Relaxed crystal structures

LiTaF6 (Fm-3m), relaxed in PBE:
{"group": "Fm-3m", "cell": {"a": 7.97}, "sites": [["Li", "4a", 0, 0, 0], ["Ta", "4b", 0.5, 0.5, 0.5], ["F", "24e", 0.259, 0, 0]]}

LiBiF6 (R-3), relaxed in PBE:
{"group": "R-3", "cell": {"a": 5.458, "c": 14.199}, "sites": [["Bi", "3a", 0, 0, 0], ["Li", "3b", 0, 0, 0.5], ["F", "18f", 0.2706, 0.3293, 0.0825]]}

Cs2LiAlF6 (P-3m1), relaxed in PBE:
{"group": "P-3m1", "cell": {"a": 6.337, "c": 5.087}, "sites": [["Al", "1a", 0, 0, 0], ["Li", "1b", 0, 0, 0.5], ["Cs", "2d", "1/3", "2/3", 0.7374], ["F", "6i", 0.1333, 0.8667, 0.219]]}

LiVF6 (Fm-3m), relaxed in PBE:
{"group": "Fm-3m", "cell": {"a": 7.718}, "sites": [["Li", "4a", 0, 0, 0], ["V", "4b", 0.5, 0.5, 0.5], ["F", "24e", 0.2673, 0, 0]]}

LiSbF6 (P42/m), relaxed in PBE:
{"group": "P4_2/m", "cell": {"a": 5.372, "c": 9.62}, "sites": [["Sb", "2c", 0, 0.5, 0], ["Li", "2e", 0, 0, 0.25], ["F", "4j", 0.3024, 0.6797, 0], ["F", "8k", 0.1215, 0.2753, 0.1426]]}
